Relaxed point defects in Ga2Se2Te (Cc)

Each is one defect in a periodic cell, named by the atoms that it adds and removes. Nearby atoms may have rearranged, and its site needn't be the most stable one. Unless it was free, the lattice is the bulk crystal's, which may come from another functional.

Se in place of one Ga atom (Ga19Se21Te10, charge +3), loosely relaxed in r2SCAN+rVV10:
50
Lattice="-9.1238 0 6.3184 -8.1211 -6.0173 -6.436 8.1211 -6.0173 6.436" pbc="T T T"
Se -7.422 -5.179 -3.947
Ga -9.009 -6.94 -3.22
Te -12.688 -5.2 -0.986
Te -5.906 -5.078 -1
Se -5.889 -8.982 -0.798
Se -2.29 -7.052 -0.753
Se -9.062 -6.977 -0.757
Se -2.382 -2.95 -0.822
Ga -3.539 -5.007 -0.084
Ga -10.334 -5.027 0.043
Ga -0.044 -2.981 -0.022
Ga -6.902 -2.949 -0.031
Ga 0.065 -11.108 0.087
Ga -3.628 -8.909 0.172
Te -0.008 -7.129 1.914
Te -13.845 -7.061 2.02
Te -7.175 -6.794 2.15
Se -10.382 -9.182 2.384
Se -3.279 -4.86 2.356
Se -0.063 -3.078 2.436
Se -6.753 -2.987 2.427
Te -3.359 -0.331 2.445
Se -3.723 -8.721 2.537
Se -10.224 -5.156 2.495
Ga -7.988 -9.04 3.026
Ga -11.481 -3.155 3.045
Se -0.952 -9.448 3.134
Ga -11.549 -7.135 3.118
Ga 2.276 -7.051 3.105
Ga -4.806 -6.697 3.056
Ga -4.396 -2.812 3.063
Ga 2.348 -3.121 3.19
Te -1.203 -5.072 5.276
Se -8.035 -9.088 5.476
Se -4.494 -6.907 5.509
Se -7.918 -1.043 5.462
Se 2.408 -6.998 5.577
Se -4.604 -2.904 5.555
Te -8.196 -5.302 5.767
Se -1.241 -8.803 5.928
Te 5.596 -5.252 6.052
Ga -5.656 -8.961 6.188
Ga 1.113 -5.032 6.304
Ga -2.248 -3 6.339
Ga -5.698 -4.988 6.399
Te -2.13 -7.25 8.175
Se -5.684 -9.099 8.682
Se 1.375 -5.034 8.752
Se -5.462 -5.099 8.852
Ga 0.125 -7.003 9.457

Se in place of one Ga atom (Ga19Se21Te10, charge +1), loosely relaxed in r2SCAN+rVV10:
50
Lattice="-9.1238 0 6.3184 -8.1211 -6.0173 -6.436 8.1211 -6.0173 6.436" pbc="T T T"
Se -7.52 -5.227 -3.966
Ga -9.159 -6.993 -3.247
Te -12.676 -5.033 -1.107
Te -5.904 -5.031 -0.998
Se -5.866 -8.943 -0.82
Se -9.092 -6.935 -0.771
Se -2.316 -6.931 -0.777
Se -2.393 -2.885 -0.786
Ga -0.012 -11.054 0.036
Ga -3.545 -8.909 0.04
Ga -10.397 -4.986 -0.004
Ga -3.556 -4.94 -0.048
Ga -0.054 -2.966 0.023
Ga -6.869 -2.921 0.03
Te -13.843 -7.065 1.991
Te -0.009 -7.134 1.967
Te -7.177 -6.815 2.198
Te -3.377 -0.836 2.162
Se -10.401 -9.14 2.383
Se -3.767 -8.9 2.401
Se -3.3 -5.02 2.39
Se -10.234 -5.13 2.457
Se -0.032 -3.093 2.47
Se -6.788 -3.014 2.48
Ga -4.794 -6.876 3.047
Ga -8.007 -9.049 3.068
Ga -11.564 -7.083 3.103
Ga -11.462 -3.138 3.093
Ga -4.393 -2.962 3.147
Ga 2.285 -7.023 3.165
Ga 2.354 -3.105 3.186
Se -0.916 -9.451 3.255
Te -1.179 -5.043 5.338
Se -7.987 -9.054 5.519
Se -4.482 -6.923 5.528
Te 5.743 -4.997 5.54
Se -7.92 -1.017 5.519
Se 2.441 -6.956 5.633
Se -4.601 -2.963 5.596
Te -8.209 -5.298 5.777
Se -1.178 -8.78 5.944
Ga -5.636 -8.957 6.285
Ga 1.153 -4.98 6.345
Ga -5.701 -5.014 6.404
Ga -2.225 -2.949 6.366
Te -2.15 -7.207 8.254
Se -5.679 -9.068 8.76
Se 1.383 -5.034 8.799
Se -5.456 -5.095 8.852
Ga 0.121 -7.006 9.509

Te in place of one Ga atom (Ga19Se20Te11, charge +3), loosely relaxed in r2SCAN+rVV10:
50
Lattice="-9.1238 0 6.3184 -8.1211 -6.0173 -6.436 8.1211 -6.0173 6.436" pbc="T T T"
Se -7.576 -5.268 -4.049
Ga -9.155 -7.054 -3.25
Te -12.683 -5.028 -1.127
Te -5.987 -5.004 -0.981
Se -5.839 -8.953 -0.828
Se -9.087 -6.905 -0.77
Se -2.327 -6.912 -0.795
Se -2.408 -2.9 -0.766
Ga -3.488 -8.935 -0.089
Ga -10.44 -5 0.042
Ga -3.618 -4.939 -0.048
Ga -0.066 -2.976 0.029
Ga -6.914 -2.887 0.079
Te 0.06 -6.96 1.778
Te -13.932 -7.006 1.966
Te -6.939 -7.02 2.04
Te -3.372 -0.833 2.168
Se -10.408 -9.111 2.379
Se -3.675 -8.922 2.378
Se -3.263 -4.979 2.395
Se -10.194 -5.157 2.482
Se -0.045 -3.161 2.474
Se -6.779 -3.099 2.512
Ga -8.02 -9.103 3.097
Ga -11.606 -7.054 3.092
Ga 2.289 -6.989 3.132
Ga -11.478 -3.182 3.122
Te -1.131 -9.316 3.228
Ga -4.67 -6.807 3.165
Ga 2.338 -3.11 3.172
Ga -4.397 -2.943 3.178
Te -1.19 -5.028 5.357
Se -8.031 -9.047 5.529
Te 5.721 -5.09 5.533
Se -7.896 -1.049 5.525
Se 2.414 -6.963 5.611
Se -4.457 -6.937 5.593
Se -4.589 -2.92 5.633
Te -8.15 -5.259 5.7
Se -1.309 -8.686 6.207
Ga -9.127 -11.094 6.28
Ga -5.668 -8.981 6.292
Ga 1.147 -4.995 6.339
Ga -5.662 -4.978 6.409
Ga -2.212 -2.92 6.366
Te -2.115 -7.205 8.328
Se -5.693 -9.064 8.765
Se -5.424 -5.068 8.841
Se 1.38 -5.069 8.798
Ga 0.209 -7.066 9.539

Te in place of one Ga atom (Ga19Se20Te11, charge +1), loosely relaxed in r2SCAN+rVV10:
50
Lattice="-9.1238 0 6.3184 -8.1211 -6.0173 -6.436 8.1211 -6.0173 6.436" pbc="T T T"
Se -7.533 -5.305 -4.044
Ga -9.151 -7.036 -3.269
Te -12.625 -5.021 -1.129
Te -5.893 -5.036 -1.015
Se -5.869 -8.96 -0.846
Se -9.071 -6.928 -0.785
Se -2.29 -6.932 -0.765
Se -2.389 -2.907 -0.756
Ga -3.541 -8.911 -0.049
Ga -10.367 -4.981 0.031
Ga -3.555 -4.952 -0.043
Ga -0.038 -2.977 0.014
Ga -6.838 -2.931 0.044
Te -0.022 -7.067 1.936
Te -13.806 -7.048 2.017
Te -7.177 -6.816 2.187
Te -3.37 -0.846 2.153
Se -3.896 -8.883 2.312
Se -10.375 -9.123 2.382
Se -3.3 -5.006 2.397
Se -10.226 -5.101 2.487
Se -0.019 -3.134 2.46
Se -6.79 -3.027 2.491
Ga -7.987 -9.06 3.066
Ga -11.525 -7.077 3.114
Ga -4.806 -6.817 3.07
Ga -11.472 -3.105 3.119
Ga 2.269 -7.034 3.153
Ga 2.363 -3.103 3.158
Ga -4.408 -2.947 3.159
Te -1.154 -9.462 3.299
Te -1.191 -5.051 5.366
Se -7.971 -9.066 5.515
Se -4.457 -6.927 5.534
Te 5.749 -5.011 5.502
Se -7.873 -1.038 5.536
Se 2.446 -6.958 5.621
Se -4.584 -2.946 5.607
Te -8.178 -5.29 5.723
Se -1.144 -8.788 6.027
Ga -9.121 -11.084 6.307
Ga -5.618 -8.97 6.286
Ga 1.149 -4.997 6.346
Ga -5.68 -5.007 6.39
Ga -2.203 -2.928 6.366
Te -2.238 -7.073 8.452
Se -5.69 -9.078 8.757
Se -5.469 -5.101 8.837
Se 1.374 -5.059 8.802
Ga 0.094 -7.025 9.53

Ga in place of one Se atom (Ga21Se19Te10, charge +1), loosely relaxed in r2SCAN+rVV10:
50
Lattice="-9.1238 0 6.3184 -8.1211 -6.0173 -6.436 8.1211 -6.0173 6.436" pbc="T T T"
Se -8.019 -4.892 -3.89
Ga -9.273 -6.903 -3.256
Te -12.87 -5.148 -1.084
Te -5.921 -5.028 -0.945
Se -5.839 -8.959 -0.766
Se -2.251 -6.992 -0.814
Se -9.176 -6.943 -0.806
Se -2.345 -2.981 -0.822
Ga -10.512 -4.918 -0.154
Ga -3.464 -8.984 -0.059
Ga -3.542 -5.02 -0.085
Ga -0.013 -2.977 0.016
Ga -6.837 -2.815 0.026
Ga -0.083 -10.994 0.097
Te -13.925 -6.953 2.109
Te 0.044 -6.789 2.141
Te -7.064 -6.848 2.226
Te -3.48 -0.936 2.156
Se -10.27 -5.169 2.338
Se -10.366 -9.164 2.358
Se -3.532 -9.021 2.382
Se -3.283 -5.074 2.381
Se -6.788 -3.065 2.525
Se -0.052 -2.988 2.48
Ga -11.569 -7.107 3.039
Ga -11.443 -3.17 3.042
Ga -8.008 -9.061 3.107
Ga -4.668 -6.983 3.076
Ga 2.384 -6.98 3.224
Ga 2.336 -3.058 3.205
Ga -4.443 -3.047 3.178
Ga -1.207 -8.841 3.315
Te -1.073 -5.137 5.312
Te 5.753 -5.082 5.444
Se -4.44 -7.025 5.549
Se -8.062 -8.982 5.581
Te -8.123 -5.276 5.632
Se -4.536 -3.025 5.631
Se -7.933 -0.977 5.587
Se 2.675 -6.931 5.667
Ga -1.073 -8.798 5.973
Ga -5.703 -9.018 6.297
Ga -2.165 -3.02 6.342
Ga -5.646 -5.058 6.394
Ga 1.27 -5.053 6.363
Te -2.107 -7.251 8.202
Se -5.699 -9.064 8.778
Se -5.423 -5.03 8.835
Se 1.363 -5.049 8.831
Ga 0.127 -7.054 9.562

Ga in place of one Se atom (Ga21Se19Te10, charge +3), loosely relaxed in r2SCAN+rVV10:
50
Lattice="-9.1238 0 6.3184 -8.1211 -6.0173 -6.436 8.1211 -6.0173 6.436" pbc="T T T"
Se -8.071 -4.9 -3.861
Ga -9.29 -6.937 -3.234
Te -5.974 -5.007 -0.968
Se -5.831 -8.901 -0.826
Se -2.355 -2.969 -0.831
Se -9.127 -7.183 -0.736
Se -2.239 -6.956 -0.744
Ga -3.476 -8.953 -0.091
Ga -3.585 -4.988 -0.064
Ga -0.104 -11.054 0.107
Ga -10.762 -5.651 0.141
Ga -6.849 -2.819 0.052
Te -13.844 -6.912 2.1
Te 0.057 -6.783 2.118
Te -3.474 -0.93 2.142
Se -3.579 -8.99 2.325
Te -7.09 -6.794 2.305
Se -10.366 -9.208 2.444
Se -10.224 -5.171 2.413
Se -3.294 -5.044 2.386
Se -0.018 -2.967 2.445
Se -6.831 -3.034 2.519
Ga -11.474 -3.146 3.041
Ga -7.996 -9.056 3.124
Ga -11.545 -7.142 3.149
Ga -4.668 -6.953 3.074
Ga 2.36 -3.034 3.137
Ga 2.412 -6.988 3.176
Ga -4.465 -3.03 3.168
Ga -1.263 -8.834 3.259
Te -4.472 -10.969 5.095
Te -0.979 -5.21 5.209
Te 5.719 -5.073 5.436
Se -4.422 -7.029 5.541
Se -8.015 -9.059 5.596
Se 2.683 -6.947 5.638
Te -8.17 -5.358 5.646
Se -4.564 -3.051 5.632
Se -7.909 -0.989 5.59
Ga -0.983 -7.945 5.814
Ga -5.654 -9.036 6.328
Ga 1.355 -5.003 6.342
Ga -9.136 -2.995 6.302
Ga -5.672 -5.092 6.36
Ga -2.238 -3.226 6.426
Te -2.177 -7.152 8.301
Se -5.711 -9.119 8.781
Se -5.425 -5.023 8.792
Se 1.355 -5.031 8.804
Ga 0.104 -7.018 9.576

Ga in place of one Se atom (Ga21Se19Te10, charge +5), loosely relaxed in r2SCAN+rVV10:
50
Lattice="-9.1238 0 6.3184 -8.1211 -6.0173 -6.436 8.1211 -6.0173 6.436" pbc="T T T"
Ga -8.77 -6.685 -3.268
Ga -6.445 -5.32 -3.342
Te -12.731 -5.257 -1.063
Se -5.847 -8.983 -0.753
Se -2.218 -7.077 -0.769
Se -9.06 -6.991 -0.791
Te -5.908 -5.175 -0.762
Se -2.388 -2.999 -0.737
Ga -10.379 -5.089 -0.055
Ga -6.934 -2.895 -0.07
Ga -3.411 -5.065 -0.025
Ga -0.008 -3.055 0.019
Ga -3.522 -8.985 0.07
Te -13.838 -7.096 1.956
Te -0.042 -6.98 1.975
Te -7.064 -6.881 2.158
Se -10.446 -9.062 2.317
Se -10.211 -5.018 2.41
Se -3.307 -4.966 2.414
Se -6.783 -3.018 2.363
Se -0.09 -3.002 2.509
Te -3.263 -0.426 2.484
Se -3.597 -8.908 2.562
Ga -8.043 -9.066 2.97
Ga -4.4 -2.866 3.048
Ga -11.481 -6.991 3.104
Ga 2.218 -7.01 3.142
Ga -11.505 -3.062 3.103
Ga -4.757 -6.837 3.201
Ga 2.269 -3.161 3.224
Ga -1.377 -8.474 3.459
Te -8.077 -5.145 5.351
Te -1.222 -5.125 5.387
Se -8.136 -9.047 5.45
Se -4.58 -2.959 5.524
Se -7.834 -1.083 5.517
Se -4.468 -7.025 5.649
Se 2.427 -6.996 5.581
Ga -9.19 -11.18 5.655
Se -1.208 -8.945 5.811
Te 5.514 -5.4 5.945
Ga -5.733 -9.067 6.15
Ga -5.735 -5.023 6.33
Ga -2.241 -2.976 6.274
Ga 1.114 -5.036 6.351
Se -5.833 -9.179 8.693
Te -2.408 -6.827 8.736
Se -5.525 -5.079 8.808
Se 1.344 -5.076 8.799
Ga 0.056 -7.072 9.465

Ga in place of one Se atom (Ga21Se19Te10, charge -1), relaxed in r2SCAN+rVV10:
50
Lattice="-9.1238 0 6.3184 -8.1211 -6.0173 -6.436 8.1211 -6.0173 6.436" pbc="T T T"
Se -8.041 -4.906 -3.883
Ga -9.251 -6.921 -3.241
Te -12.824 -5.146 -1.021
Te -5.843 -4.989 -0.987
Se -5.839 -8.952 -0.797
Se -9.156 -6.964 -0.784
Se -2.342 -2.941 -0.805
Se -2.236 -7.004 -0.736
Ga -3.51 -4.999 -0.059
Ga -3.493 -8.967 0.001
Ga -10.463 -4.944 -0.017
Ga -6.853 -2.82 0.001
Ga -0.095 -10.94 0.112
Te -13.9 -7.007 2.088
Te -7.021 -6.959 2.104
Te 0.002 -6.941 2.106
Te -3.445 -0.96 2.149
Se -10.364 -9.169 2.384
Se -3.513 -9.026 2.431
Se -3.287 -5.083 2.412
Se -0.039 -2.995 2.437
Se -10.278 -5.237 2.458
Se -6.753 -3.046 2.471
Ga -8 -9.08 3.131
Ga -11.595 -7.137 3.133
Ga -4.681 -7.004 3.081
Ga -11.431 -3.184 3.061
Ga 2.277 -7 3.214
Ga 2.329 -3.091 3.182
Ga -4.431 -3.045 3.201
Ga -1.211 -8.789 3.481
Te -1.09 -5.083 5.301
Te -8.046 -5.017 5.294
Se -4.483 -6.987 5.549
Te 5.736 -5.037 5.46
Se -7.982 -0.9 5.546
Se -8.049 -8.944 5.589
Se -4.506 -3.004 5.645
Se 2.626 -6.904 5.651
Ga -1.081 -8.97 5.967
Ga -5.686 -9.013 6.314
Ga -5.733 -5.017 6.337
Ga -9.112 -2.938 6.3
Ga 1.23 -5.027 6.35
Ga -2.145 -3.006 6.364
Te -2.102 -7.297 8.155
Se -5.682 -9.049 8.781
Se -5.499 -5.075 8.785
Se 1.372 -5.065 8.821
Ga 0.123 -7.062 9.52

Ga in place of one Se atom (Ga21Se19Te10, charge -3), loosely relaxed in r2SCAN+rVV10:
50
Lattice="-9.1238 0 6.3184 -8.1211 -6.0173 -6.436 8.1211 -6.0173 6.436" pbc="T T T"
Se -7.955 -4.956 -4.071
Ga -9.264 -6.798 -3.191
Te -12.842 -5.099 -1.021
Te -5.833 -5.066 -0.945
Se -5.993 -9.114 -0.791
Se -2.293 -7.052 -0.773
Se -9.135 -6.441 -0.837
Se -2.38 -3.005 -0.668
Ga -10.503 -4.49 -0.133
Ga -6.911 -2.887 -0.064
Ga -0.113 -10.997 -0.023
Ga -3.576 -9.028 -0.042
Ga -3.523 -5.065 0.033
Ga -0.02 -2.958 0.075
Te 0.096 -6.978 1.941
Te -13.872 -7.022 2.124
Te -6.972 -6.991 2.115
Te -3.459 -0.973 2.187
Se -10.312 -9.075 2.292
Se -3.449 -9.05 2.387
Se -10.302 -5.118 2.372
Se -6.759 -3.049 2.431
Se -3.27 -5.113 2.489
Se -0.086 -2.974 2.55
Ga -8.016 -9.115 3.081
Ga -11.507 -7.117 3.067
Ga -4.641 -7.06 3.119
Ga 2.286 -7.004 3.195
Ga -11.448 -3.167 3.203
Ga 2.3 -3.091 3.201
Ga -1.04 -8.903 3.296
Ga -4.455 -3.064 3.261
Te -8.085 -4.977 5.265
Te -1.194 -5.853 5.435
Te 5.688 -5.069 5.386
Se -8.104 -8.965 5.523
Se -4.551 -7.017 5.602
Se 2.693 -7.022 5.624
Se -7.924 -0.956 5.619
Ga -1.081 -8.535 5.736
Se -4.381 -3.072 5.653
Ga -1.659 -3.023 6.107
Ga -5.77 -9.024 6.337
Ga 1.13 -5.284 6.299
Ga -5.745 -4.957 6.285
Te -2.259 -7.093 8.636
Se -5.533 -5.05 8.748
Se -5.681 -9.058 8.813
Se 1.342 -5.122 8.787
Ga 0.116 -7.103 9.593

Ga in place of one Se atom (Ga21Se19Te10, charge +2, atomic moments summing to 0.6 μB), relaxed in r2SCAN+rVV10:
50
Lattice="-9.1238 0 6.3184 -8.1211 -6.0173 -6.436 8.1211 -6.0173 6.436" pbc="T T T"
Se -8.087 -4.91 -3.814
Ga -9.282 -6.962 -3.243
Te -5.955 -4.963 -0.937
Se -5.834 -8.908 -0.839
Se -2.352 -2.944 -0.829
Se -9.152 -7.183 -0.747
Se -2.221 -6.948 -0.731
Ga -3.478 -8.934 -0.07
Ga -3.561 -4.972 -0.053
Ga -0.095 -10.972 0.146
Ga -10.812 -5.673 0.13
Ga -6.849 -2.752 0.062
Te -13.825 -6.929 2.116
Te -7.054 -6.88 2.171
Te 0.023 -6.929 2.155
Te -3.474 -0.939 2.154
Se -3.579 -8.998 2.349
Se -10.352 -9.228 2.445
Se -10.213 -5.188 2.391
Se -3.286 -5.049 2.402
Se -0.017 -2.988 2.425
Se -6.822 -3.043 2.527
Ga -11.467 -3.166 3.047
Ga -7.982 -9.069 3.13
Ga -4.68 -6.958 3.074
Ga 2.358 -3.053 3.129
Ga -11.524 -7.158 3.158
Ga 2.354 -7.021 3.208
Ga -4.463 -3.038 3.186
Ga -1.306 -8.863 3.381
Te -4.534 -10.969 5.108
Te -0.959 -5.262 5.196
Te -8.13 -5.144 5.427
Se -4.471 -6.993 5.542
Te 5.741 -5.042 5.463
Se -8.024 -8.98 5.605
Se 2.749 -6.923 5.649
Se -4.516 -3.046 5.643
Se -7.917 -0.902 5.596
Ga -1.001 -8.041 5.818
Ga -5.67 -9.006 6.342
Ga -5.735 -5.05 6.325
Ga 1.369 -5.026 6.328
Ga -9.113 -2.931 6.281
Ga -2.199 -3.271 6.42
Te -2.164 -7.192 8.278
Se -5.701 -9.129 8.79
Se -5.486 -5.057 8.765
Se 1.356 -5.052 8.797
Ga 0.114 -7.025 9.579

Ga in place of one Se atom (Ga21Se19Te10, charge +4, atomic moments summing to 0.6 μB), loosely relaxed in r2SCAN+rVV10:
50
Lattice="-9.1238 0 6.3184 -8.1211 -6.0173 -6.436 8.1211 -6.0173 6.436" pbc="T T T"
Ga -6.555 -5.392 -3.315
Ga -8.89 -6.798 -3.24
Te -12.748 -5.181 -1.094
Se -5.838 -8.966 -0.761
Se -9.069 -6.984 -0.753
Se -2.213 -7.01 -0.78
Te -5.92 -5.16 -0.772
Se -2.409 -2.958 -0.728
Ga -10.412 -5.068 -0.072
Ga -3.49 -8.942 0.017
Ga -3.434 -5.025 -0.022
Ga -0.024 -3.003 0.015
Ga -6.919 -2.885 -0.038
Te -13.857 -7.082 1.962
Te -0.013 -6.94 1.974
Te -7.046 -6.901 2.187
Se -10.447 -9.075 2.349
Se -10.215 -5.036 2.399
Se -3.322 -5.014 2.425
Se -6.802 -3.012 2.397
Te -3.293 -0.651 2.36
Se -3.561 -8.967 2.501
Se -0.044 -3.036 2.502
Ga -8.048 -9.072 3.015
Ga -11.494 -6.991 3.099
Ga -11.502 -3.086 3.114
Ga -4.409 -2.921 3.119
Ga 2.239 -7.005 3.179
Ga -4.729 -6.914 3.2
Ga 2.319 -3.168 3.225
Ga -1.339 -8.528 3.392
Te -8.083 -5.097 5.352
Te -1.211 -5.113 5.38
Se -8.107 -8.991 5.502
Se -7.868 -1.02 5.523
Se 2.45 -6.976 5.619
Se -4.587 -2.972 5.583
Ga -9.194 -11.09 5.681
Se -4.464 -7.02 5.653
Te 5.568 -5.219 5.692
Se -1.178 -8.958 5.763
Ga -5.718 -9.055 6.239
Ga -5.731 -5.03 6.342
Ga -2.233 -2.977 6.307
Ga 1.121 -5.014 6.362
Te -2.382 -6.927 8.612
Se -5.844 -9.182 8.765
Se -5.488 -5.096 8.811
Se 1.332 -5.07 8.812
Ga 0.031 -7.06 9.474

Ga in place of one Te atom (Ga21Se20Te9, charge +1), loosely relaxed in r2SCAN+rVV10:
50
Lattice="-9.1238 0 6.3184 -8.1211 -6.0173 -6.436 8.1211 -6.0173 6.436" pbc="T T T"
Se -8.001 -5.065 -3.968
Ga -9.329 -7.009 -3.243
Te -12.699 -5.08 -1.103
Te -5.89 -5.076 -1.003
Se -5.826 -8.973 -0.775
Se -9.13 -6.965 -0.801
Se -2.277 -6.995 -0.78
Se -2.368 -3.012 -0.734
Ga -10.353 -4.923 -0.154
Ga -3.476 -9.023 -0.053
Ga -6.91 -2.919 -0.124
Ga -3.554 -5.043 -0.015
Ga -0.076 -11.168 0.052
Ga -0.065 -3.03 0.099
Ga 0.419 -7.274 1.571
Te -13.879 -6.906 2.083
Te -3.52 -0.975 2.135
Te -6.978 -6.899 2.169
Se -10.151 -5.051 2.342
Se -3.524 -9.093 2.391
Se -10.401 -9.029 2.397
Se -3.268 -5.111 2.43
Se -6.917 -3.028 2.375
Se -0.024 -3.08 2.538
Ga -1.102 -8.907 2.844
Ga -11.534 -6.959 3.058
Ga -4.635 -7.033 3.137
Ga 2.358 -6.939 3.063
Ga -11.365 -3.077 3.12
Ga -4.54 -3.089 3.116
Ga -8.039 -8.978 3.154
Ga 2.384 -3.017 3.201
Se -1.094 -8.901 5.414
Te -1.205 -5.071 5.445
Te 5.759 -5.089 5.397
Se -4.431 -7.001 5.611
Se 2.418 -6.929 5.571
Se -4.667 -2.984 5.579
Se -7.888 -1.091 5.598
Se -7.994 -9.035 5.794
Te -8.22 -5.392 5.785
Ga -5.561 -9.036 6.426
Ga -5.686 -5.051 6.406
Ga 1.139 -4.987 6.425
Ga -2.27 -2.937 6.36
Te -2.265 -7.001 8.511
Se -5.383 -4.969 8.828
Se -5.606 -9.094 8.871
Se 1.331 -5.008 8.92
Ga 0.043 -7.015 9.56

Ga in place of one Te atom (Ga21Se20Te9, charge -1), loosely relaxed in r2SCAN+rVV10:
50
Lattice="-9.1238 0 6.3184 -8.1211 -6.0173 -6.436 8.1211 -6.0173 6.436" pbc="T T T"
Se -8.011 -5.091 -3.945
Ga -9.273 -7.048 -3.277
Te -12.662 -5.075 -1.095
Te -5.845 -5.04 -0.985
Se -5.812 -8.994 -0.782
Se -9.075 -7.009 -0.812
Se -2.248 -6.993 -0.778
Se -2.335 -3.009 -0.745
Ga -10.332 -5.002 -0.072
Ga -3.476 -9.006 0.043
Ga -3.516 -5.026 0
Ga -6.884 -2.909 -0.028
Ga -0.092 -11.114 0.093
Ga 0.081 -7.054 1.124
Te -13.902 -6.928 2.107
Te -3.482 -1.001 2.145
Te -7 -6.958 2.158
Se -10.383 -9.081 2.386
Se -10.207 -5.095 2.407
Se -6.901 -3.048 2.44
Se -3.511 -9.088 2.454
Se -3.298 -5.128 2.452
Se 0.002 -3.137 2.457
Ga -0.904 -8.67 3.039
Ga -4.655 -7.082 3.143
Ga -11.561 -7.021 3.063
Ga 1.872 -6.978 3.074
Ga -11.485 -3.105 3.099
Ga -8.024 -9.051 3.159
Ga -4.52 -3.083 3.161
Ga 2.397 -3.075 3.175
Te -8.002 -5.053 5.308
Te -1.137 -5.124 5.416
Te 5.744 -5.042 5.422
Se -4.432 -6.98 5.614
Se -4.547 -2.972 5.619
Se -7.871 -0.982 5.608
Se -7.976 -9.054 5.684
Se -1.078 -9.013 5.652
Se 2.446 -6.952 5.653
Ga -9.102 -2.981 6.334
Ga -5.556 -9.027 6.428
Ga -5.675 -5.01 6.411
Ga 1.196 -5.035 6.428
Ga -2.175 -2.985 6.351
Te -2.316 -6.996 8.606
Se -5.707 -9.068 8.835
Se -5.501 -5.054 8.825
Se 1.333 -5.061 8.901
Ga 0.026 -7.035 9.586

Ga in place of one Te atom (Ga21Se20Te9, charge -3), loosely relaxed in r2SCAN+rVV10:
50
Lattice="-9.1238 0 6.3184 -8.1211 -6.0173 -6.436 8.1211 -6.0173 6.436" pbc="T T T"
Se -7.992 -4.993 -3.968
Ga -9.279 -6.909 -3.231
Te -12.676 -5.078 -1.077
Te -5.841 -5.105 -0.981
Se -5.847 -9.076 -0.771
Se -9.12 -7.074 -0.822
Se -2.33 -3.002 -0.785
Se -2.211 -6.967 -0.612
Ga -10.3 -5.082 -0.104
Ga -3.518 -5.014 0.027
Ga -6.872 -2.964 -0.049
Ga -0.077 -11.029 0.073
Ga -3.499 -8.963 0.096
Ga -0.273 -6.396 1.953
Te -6.998 -6.96 2.164
Te -13.833 -6.925 2.15
Te -3.496 -0.975 2.163
Se -10.211 -5.091 2.394
Se -6.938 -3.029 2.434
Se 0.017 -2.932 2.423
Se -3.527 -9.05 2.51
Se -10.356 -9.004 2.474
Se -3.407 -5.023 2.486
Ga -11.45 -3.087 3.046
Ga -0.911 -8.59 3.094
Ga 1.894 -7.014 3.106
Ga -8.055 -9.048 3.164
Ga -11.507 -7.04 3.21
Ga -4.674 -7.036 3.171
Ga 2.399 -3.046 3.194
Ga -4.593 -3.001 3.258
Te -0.836 -5.537 4.69
Te -8.071 -5.073 5.379
Te 5.702 -5.021 5.506
Se 2.625 -7.11 5.634
Se -4.457 -6.969 5.634
Se -7.871 -0.928 5.568
Se -7.982 -9.005 5.653
Se -1.083 -9.029 5.675
Se -4.514 -3.024 5.662
Ga 1.19 -5.23 6.217
Ga -1.939 -3.473 6.32
Ga -9.093 -2.924 6.296
Ga -5.6 -9.026 6.399
Ga -5.725 -4.985 6.39
Te -2.333 -6.903 8.614
Se 1.263 -5.055 8.733
Se -5.673 -9.056 8.812
Se -5.54 -5.042 8.818
Ga 0.021 -6.999 9.545
